Relaxed crystal structures

Zr2Be3Si (P6/mmm), relaxed in r2SCAN:
{"group": "P6/mmm", "cell": {"a": 7.53, "c": 3.44}, "sites": [["Zr", "1a", 0, 0, 0], ["Zr", "3f", 0.5, 0, 0], ["Si", "2d", "1/3", "2/3", 0.5], ["Be", "6m", 0.1642, 0.3284, 0.5]]}

Zr2WMo3 (R-3m), relaxed in r2SCAN:
{"group": "R-3m", "cell": {"a": 5.369, "c": 13.22}, "sites": [["Zr", "6c", 0, 0, 0.375], ["W", "3a", 0, 0, 0], ["Mo", "9d", 0.5, 0, 0.5]]}

ZrBe5 (P6/mmm), no spin, relaxed in r2SCAN:
{"group": "P6/mmm", "cell": {"a": 4.563, "c": 3.46}, "sites": [["Zr", "1a", 0, 0, 0], ["Be", "2c", "1/3", "2/3", 0], ["Be", "3g", 0.5, 0, 0.5]]}
